Relaxed structures: PdIn on AlGaAs2(110)

The contact is strained to fit the semiconductor's face, in one or more orientations, and the learned potential PET-MAD chose the terminations. DFT then relaxed each cell, with the semiconductor's middle held.

A periodic cell with two interfaces (Al21As46Ga24In29Pd25), relaxed in r2SCAN:
145
Lattice="4.0147 5.6667 0 -8.0294 5.6667 0 1.853 2.484 45.535" pbc="T T T"
Al -2.007 2.833 0
Al 2.007 2.833 0
As -4.015 4.245 0
As 0 4.245 0
Al -2.007 8.5 0
As -4.015 9.911 0
Ga -4.015 5.667 2.007
Ga 0 5.667 2.007
Ga 4.015 5.667 2.007
As -6.022 7.089 2.007
As -2.007 7.089 2.007
As 2.007 7.089 2.007
Al -2.007 2.833 4.015
Al 2.007 2.833 4.015
As -4.015 4.245 4.015
As 0 4.245 4.015
Al -2.007 8.5 4.015
As -4.015 9.911 4.015
Ga -4.015 5.667 6.022
Ga 0 5.667 6.022
Ga 4.015 5.667 6.022
As -6.022 7.089 6.022
As -2.007 7.089 6.022
As 2.007 7.089 6.022
Al -2.007 2.834 8.037
Al 2.008 2.835 8.033
As -4.023 4.238 8.024
As 0.002 4.253 8.035
Al -2.014 8.486 8.04
As -4.011 9.917 8.027
Ga -4.03 5.635 10.043
Ga 0.005 5.672 10.048
Ga 4.019 5.702 10.01
As -6.008 7.105 10.055
As -2.025 7.06 10.051
As 2.009 7.106 10.061
As -4.041 4.17 12.025
As -3.996 9.934 12.008
Al -1.977 2.848 12.084
Al 2.006 2.883 12.056
As 0.001 4.287 12.072
Al -2.046 8.464 12.065
Ga -3.91 11.336 14.021
Ga -4.147 5.505 14.072
Ga 0.028 5.681 14.113
As -2.122 6.989 14.053
As 2.081 7.073 14.074
As -5.948 7.213 14.103
Pd -2.909 9.25 15.301
In -5.318 8.632 16.465
In -0.405 9.797 16.481
In 0.142 4.836 16.605
In 2.154 7.834 16.62
In -2.436 6.874 16.768
In -3.225 11.465 16.782
Pd -2.19 4.487 18.15
Pd 0.508 2.487 18.156
Pd 2.41 5.479 18.218
Pd -0.115 7.398 18.231
Pd -4.847 6.466 18.261
Pd -2.785 9.14 18.34
In 0.131 4.962 19.675
In 2.206 7.796 19.733
In -5.187 8.793 19.707
In -0.483 9.73 19.688
In -2.478 6.814 19.786
In -3.191 11.55 19.788
Pd 0.556 2.605 21.26
Pd -2.184 4.447 21.255
Pd 2.476 5.423 21.318
Pd -4.878 6.432 21.312
Pd -0.133 7.371 21.299
Pd -2.838 9.193 21.322
In 0.149 4.959 22.772
In -2.517 6.833 22.825
In 2.231 7.783 22.824
In -0.515 9.73 22.79
In -5.169 8.751 22.869
In -3.2 11.575 22.875
Pd -2.186 4.467 24.276
Pd -0.153 7.345 24.291
Pd -2.812 9.201 24.325
Pd 0.579 2.598 24.381
Pd 2.454 5.417 24.35
Pd -4.91 6.418 24.411
In 0.077 4.966 25.829
In -2.497 6.789 25.873
In 2.183 7.836 25.886
In -0.434 9.72 25.855
In -3.205 11.568 26.048
In -5.149 8.763 26.084
Pd 2.298 5.462 27.297
Pd -0.188 7.33 27.346
Pd -2.649 9.122 27.285
Pd 0.429 2.702 27.395
Pd -4.731 6.413 27.449
Pd -2.146 4.512 27.491
In -0.501 9.819 28.928
In 0.185 4.939 28.999
In 2.205 7.639 28.952
In -2.503 6.91 29.062
As -6.4 7.099 29.232
In -3.924 10.561 29.222
Ga 1.84 2.521 31.459
As -0.087 4.044 31.504
Ga -2.205 7.948 31.516
Ga 1.917 8.236 31.482
As -0.229 9.452 31.512
As -4.14 9.489 31.593
Al -0.1 5.391 33.524
As 1.904 6.79 33.478
Al -4.163 10.991 33.51
Al -0.206 10.959 33.462
As -2.175 12.404 33.458
As -2.189 6.647 33.565
As -0.122 3.925 35.496
Ga -6.17 8.142 35.483
Ga -2.18 8.133 35.517
Ga 1.873 8.186 35.492
As -4.17 9.572 35.51
As -0.175 9.553 35.479
Al -0.142 5.325 37.508
As -2.166 6.717 37.521
As 1.86 6.749 37.499
Al -4.171 10.987 37.51
Al -0.163 10.972 37.493
As -2.161 12.397 37.502
As -0.154 3.906 39.513
Ga -6.176 8.151 39.513
Ga -2.162 8.151 39.513
Ga 1.853 8.151 39.513
As -4.169 9.573 39.513
As -0.154 9.573 39.513
Al -0.154 5.317 41.52
As -2.162 6.729 41.52
As 1.853 6.729 41.52
Al -4.169 10.984 41.52
Al -0.154 10.984 41.52
As -2.162 12.395 41.52
As -0.154 3.906 43.528
Ga -6.176 8.151 43.528
Ga -2.162 8.151 43.528
Ga 1.853 8.151 43.528
As -4.169 9.573 43.528
As -0.154 9.573 43.528

A periodic cell with two interfaces (Al14As26Ga12In18Pd18), relaxed in r2SCAN:
88
Lattice="0 5.6667 0 -8.0294 0 0 1.3429 -1.9043 40.4119" pbc="T T T"
Al -6.022 2.833 0
Al -2.007 2.833 0
As -4.015 4.245 0
As 0 4.245 0
Ga -4.015 0 2.007
Ga 0 0 2.007
As -6.022 1.422 2.007
As -2.007 1.422 2.007
Al -6.022 2.833 4.015
Al -2.007 2.833 4.015
As -4.015 4.245 4.015
As 0 4.245 4.015
Ga -4.015 0 6.022
Ga 0 0 6.022
As -6.022 1.422 6.022
As -2.007 1.422 6.022
Al -2.005 2.84 8.029
Al -6.028 2.851 8.025
As -4.015 4.241 8.007
As -0.005 4.254 8.02
Ga -4.024 0.037 9.969
Ga 0.008 0.03 10.008
As -6.022 1.435 10.024
As -2.013 1.415 10.026
Al -2.038 2.926 11.951
As -4.086 4.282 11.968
As -0.002 4.273 11.981
Al -6.06 2.694 12.132
In -3.216 0.378 14.061
In -0.404 2.176 14.336
Pd -2.988 3.058 14.34
Pd -0.562 -0.605 14.407
Pd -5.778 1.677 14.455
In -5.882 4.472 14.46
Pd -1.844 1.281 16.645
Pd -4.474 -0.237 16.668
In -7.2 0.498 16.726
In -4.468 2.525 16.714
In -1.87 4.187 16.652
Pd -7.24 3.314 16.786
Pd -0.549 -0.543 18.976
In -3.183 0.549 19.036
Pd -5.835 1.553 18.983
In -0.546 2.322 19.001
In -5.837 4.358 19.026
Pd -3.197 3.395 19.093
In -7.22 0.424 21.311
Pd -7.218 3.231 21.317
Pd -4.477 -0.398 21.435
Pd -1.842 1.523 21.354
In -4.518 2.432 21.39
In -1.802 4.325 21.373
Pd -5.913 1.332 23.568
In -3.112 0.602 23.697
In -0.498 2.294 23.736
Pd -3.073 3.508 23.719
In -5.847 4.205 23.664
Pd -0.479 -0.587 23.764
In -4.493 2.512 25.899
Pd -4.41 -0.275 25.955
Pd 0.844 3.135 25.971
In -7.07 0.252 26.06
Pd -1.638 1.166 26.079
In -1.826 4.131 26.339
Al -4.703 0.795 28.27
As -6.675 2.367 28.407
As -2.73 2.374 28.44
Al -0.68 1.011 28.454
As -4.665 -0.472 30.378
As -0.659 -0.488 30.384
Ga -6.665 3.792 30.384
Ga -2.666 3.796 30.44
Al -4.681 0.945 32.382
Al -0.655 0.937 32.382
As -2.666 2.336 32.404
As -6.685 2.354 32.382
As -4.679 -0.482 34.39
As -0.664 -0.482 34.39
Ga -6.686 3.762 34.39
Ga -2.672 3.762 34.39
Al -4.679 0.929 36.397
Al -0.664 0.929 36.397
As -6.686 2.34 36.397
As -2.672 2.34 36.397
As -4.679 -0.482 38.405
As -0.664 -0.482 38.405
Ga -6.686 3.762 38.405
Ga -2.672 3.762 38.405
